Relaxed surfaces of NaSrBa2CdAsS3 (R3m)

Miller indices refer to the conventional cell with roughly a = 4.5 Å, c = 44.6 Å. A slab's termination, or an adsorbate's site, needn't be the most stable one. Unless it was free, the lattice is the bulk crystal's, which may come from another functional.

A (0001) slab (1 As, 2 Ba, 1 Cd, 1 Na, 3 S and 1 Sr atoms), relaxed in r2SCAN with the first 3 atoms held:
9
Lattice="4.4889 0 0 -2.2445 3.8875 0 0 0 28.5536" pbc="T T F"
S 0 0 12.131
Ba 0 2.592 14.028
S 2.244 1.296 15.879
Na 0 0 7.864
S 0 2.592 8.778
Sr 2.244 1.296 10.462
Ba 0 0 17.756
As 0 2.592 19.896
Cd 2.244 1.296 20.464

A (11-20) slab (5 As, 10 Ba, 5 Cd, 5 Na, 15 S and 5 Sr atoms), relaxed in r2SCAN with the first 9 atoms held:
45
Lattice="7.775 0 0 2.5917 14.7787 0 0 0 24.7778" pbc="T T F"
Sr 2.592 1.653 12.389
S 5.183 3.305 12.389
Ba 7.775 5.202 12.389
S 2.592 7.053 12.389
Ba 5.183 8.949 12.389
As 7.775 11.013 12.389
Cd 2.592 11.828 12.389
Na 7.775 13.853 12.389
S 2.592 14.749 12.389
Na 7.902 14.033 7.588
As 7.68 11.116 7.723
Ba 5.001 9.033 7.895
S 5.137 3.204 8.03
Ba 7.733 5.195 7.971
S 2.526 7.018 7.965
S 2.767 14.648 8.087
Sr 2.621 1.644 8.251
Cd 2.211 12.096 8.458
S 6.44 7.095 9.972
Ba 9.049 8.94 10.018
Cd 6.614 11.789 10.041
Sr 6.471 1.623 10.123
S 1.24 3.36 10.128
Ba 3.881 5.227 10.066
S 6.531 14.751 10.146
As 3.938 10.975 10.158
Na 4.029 13.793 10.295
Na 4.029 13.793 14.483
S 1.24 3.36 14.649
As 3.938 10.975 14.62
S 6.531 14.751 14.631
Sr 6.471 1.623 14.654
Ba 3.881 5.227 14.711
Cd 6.614 11.789 14.737
S 6.44 7.095 14.806
Ba 9.049 8.94 14.76
Cd 2.211 12.096 16.32
Sr 2.621 1.644 16.527
S 5.137 3.204 16.748
S 2.767 14.648 16.691
Ba 7.733 5.195 16.807
S 2.526 7.018 16.812
Ba 5.001 9.033 16.883
As 7.68 11.116 17.055
Na 7.902 14.033 17.19

A (10-17) slab (4 As, 8 Ba, 4 Cd, 4 Na, 12 S and 4 Sr atoms), relaxed in r2SCAN with the first 16 atoms held:
36
Lattice="4.4889 0 0 -2.2445 17.3404 0 0 0 27.9034" pbc="T T F"
S 0 15.282 11.849
Sr 0 0.053 12.073
S 2.244 2.139 12.313
Ba 0 4.433 12.425
S 2.244 6.689 12.561
Ba 0 8.983 12.674
As 2.244 11.419 12.699
Cd 0 12.792 13.377
Na 0 15.873 14.526
S 2.244 17.316 15.162
Sr 2.244 2.087 15.386
S 0 4.172 15.627
Ba 2.244 6.467 15.739
S 0 8.723 15.875
Ba 2.244 11.017 15.987
As 0 13.453 16.012
Na 0 11.848 7.926
S 2.244 13.364 8.523
Sr 0 15.409 8.889
S 0 0.155 9.08
Ba 2.244 2.399 9.148
S 0 4.617 9.306
Ba 2.244 6.926 9.334
As 0 9.318 9.341
Cd 2.244 10.637 10.042
Na 2.244 13.794 11.179
Cd 2.244 14.822 16.705
Na 0 0.631 17.754
S 2.244 1.987 18.504
Sr 0 4.145 18.594
S 2.244 6.172 18.878
Ba 0 8.507 18.999
S 2.244 10.774 19.176
Ba 0 13.008 19.276
As 2.244 15.497 19.411
Cd 0 16.838 19.432

A (1 0 -1 10) slab (4 As, 8 Ba, 4 Cd, 4 Na, 12 S and 4 Sr atoms), relaxed in r2SCAN with the first 18 atoms held:
36
Lattice="4.4889 0 0 0 19.6553 0 0 0 26.0026" pbc="T T F"
As 2.244 10.843 10.823
Ba 0 8.438 11.209
Cd 0 12.31 11.26
S 2.244 6.158 11.485
Ba 0 3.911 11.731
Na 0 15.542 11.873
S 2.244 1.63 12.007
Sr 0 19.189 12.122
S 2.244 17.07 12.257
As 0 13.406 13.746
Ba 2.244 11.001 14.132
Cd 2.244 14.873 14.183
S 0 8.721 14.408
Ba 2.244 6.474 14.654
Na 2.244 18.105 14.796
S 0 4.193 14.93
Sr 2.244 2.097 15.045
S 0 19.633 15.18
As 0 8.103 7.898
Ba 2.244 5.749 8.254
Cd 2.244 9.322 8.505
S 0 3.467 8.621
Ba 2.244 1.308 8.847
Na 2.244 12.994 8.863
S 0 18.693 9.171
Sr 2.244 16.664 9.329
S 0 14.538 9.379
Cd 0 17.259 16.535
As 2.244 15.971 16.78
Ba 0 13.456 17.055
S 2.244 11.317 17.307
Ba 0 8.984 17.537
Sr 0 4.611 17.832
S 2.244 6.77 17.778
Na 0 1.051 17.902
S 2.244 2.589 17.971
